Relaxed structures: Fm-3m Pt(100) on Fm-3m TaC(100)

5 cells of Pt(100) on 4 of TaC(100), with [031] along [011]; the film is strained by +1.3% and +1.3% in the plane and −2.1% along its normal. The learned potential PET-MAD placed the film on the substrate, for up to three pairs of terminations. DFT then relaxed up to 6 Å on each side of the interface, with the rest of the substrate held and the rest of the film rigid, and the same atoms of each slab alone.

The interface (C24Pt30Ta24), relaxed in r2SCAN+rVV10:
78
Lattice="6.3008 0 0 0 6.3008 0 0 0 38.4" pbc="T T F"
C 0.004 0.003 7.69
C 3.154 0.003 7.69
C 0.004 3.153 7.69
C 3.154 3.153 7.69
Ta 1.579 1.579 7.912
Ta 4.73 1.579 7.912
Ta 1.579 4.73 7.912
Ta 4.73 4.73 7.912
Ta 0 0 10.049
Ta 3.151 0 10.049
C 1.576 1.576 9.97
C 4.726 1.576 9.97
Ta 0 3.15 10.049
Ta 3.151 3.15 10.049
C 1.576 4.726 9.97
C 4.726 4.726 9.97
C 0 0 12.221
C 3.15 0 12.221
Ta 1.575 1.575 12.221
Ta 4.726 1.575 12.221
C 0 3.15 12.221
C 3.15 3.15 12.221
Ta 1.575 4.726 12.221
Ta 4.726 4.726 12.221
C 1.575 1.579 14.444
C 4.729 1.575 14.444
C 1.571 4.726 14.444
C 4.725 4.721 14.444
Ta 3.153 0 14.485
Ta 6.299 -0.001 14.477
Ta 0.001 3.15 14.461
Ta 3.148 3.151 14.477
C 0 0 16.684
C 3.151 -0.001 16.687
Ta 1.563 1.569 16.653
Ta 4.719 1.587 16.653
C 0 3.15 16.728
C 3.15 3.15 16.684
Ta 1.582 4.712 16.653
Ta 4.738 4.732 16.653
Ta 0 -0.001 18.801
Ta 3.15 -0.001 18.814
Ta 3.151 3.15 18.802
Ta 0 3.15 18.927
C 1.59 1.577 18.964
C 4.728 1.56 18.964
C 1.573 4.74 18.964
C 4.711 4.722 18.964
Pt 5.434 1.367 20.982
Pt 1.783 2.282 20.982
Pt 4.519 4.017 20.982
Pt 0.867 4.932 20.982
Pt 3.15 6.299 21.412
Pt 6.3 3.148 23.036
Pt 1.178 0.623 23.101
Pt 3.775 1.969 23.102
Pt 2.525 4.327 23.101
Pt 5.121 5.673 23.102
Pt 5.662 1.269 25.021
Pt 1.878 2.51 25.02
Pt 4.421 3.785 25.021
Pt 0.637 5.026 25.02
Pt 3.149 6.298 24.999
Pt 1.259 0.627 26.923
Pt 3.78 1.887 26.923
Pt 6.3 3.147 26.923
Pt 2.519 4.407 26.923
Pt 5.04 5.668 26.923
Pt 5.671 1.256 28.844
Pt 1.89 2.517 28.844
Pt 4.411 3.777 28.844
Pt 0.63 5.037 28.844
Pt 3.151 6.297 28.844
Pt 1.259 0.628 30.717
Pt 3.78 1.888 30.717
Pt 6.3 3.148 30.717
Pt 2.519 4.408 30.717
Pt 5.04 5.668 30.717

The strained slab of Fm-3m Pt(100) alone (Pt30), relaxed in r2SCAN+rVV10:
30
Lattice="6.3008 0 0 0 6.3008 0 0 0 23.04" pbc="T T F"
Pt 5.671 1.252 6.769
Pt 1.891 2.511 6.768
Pt 4.411 3.773 6.769
Pt 0.63 5.033 6.768
Pt 3.151 6.293 6.768
Pt 1.26 0.619 8.639
Pt 3.78 1.879 8.639
Pt 0 3.14 8.639
Pt 2.52 4.399 8.639
Pt 5.04 5.66 8.639
Pt 5.667 1.249 10.559
Pt 1.886 2.508 10.558
Pt 4.407 3.768 10.559
Pt 0.627 5.029 10.559
Pt 3.147 6.289 10.559
Pt 1.258 0.618 12.479
Pt 3.778 1.878 12.479
Pt 6.298 3.139 12.479
Pt 2.518 4.399 12.479
Pt 5.038 5.659 12.479
Pt 5.669 1.248 14.4
Pt 1.889 2.508 14.4
Pt 4.409 3.768 14.4
Pt 0.629 5.028 14.4
Pt 3.149 6.288 14.4
Pt 1.258 0.619 16.272
Pt 3.778 1.879 16.272
Pt 6.298 3.139 16.272
Pt 2.518 4.399 16.272
Pt 5.038 5.66 16.272
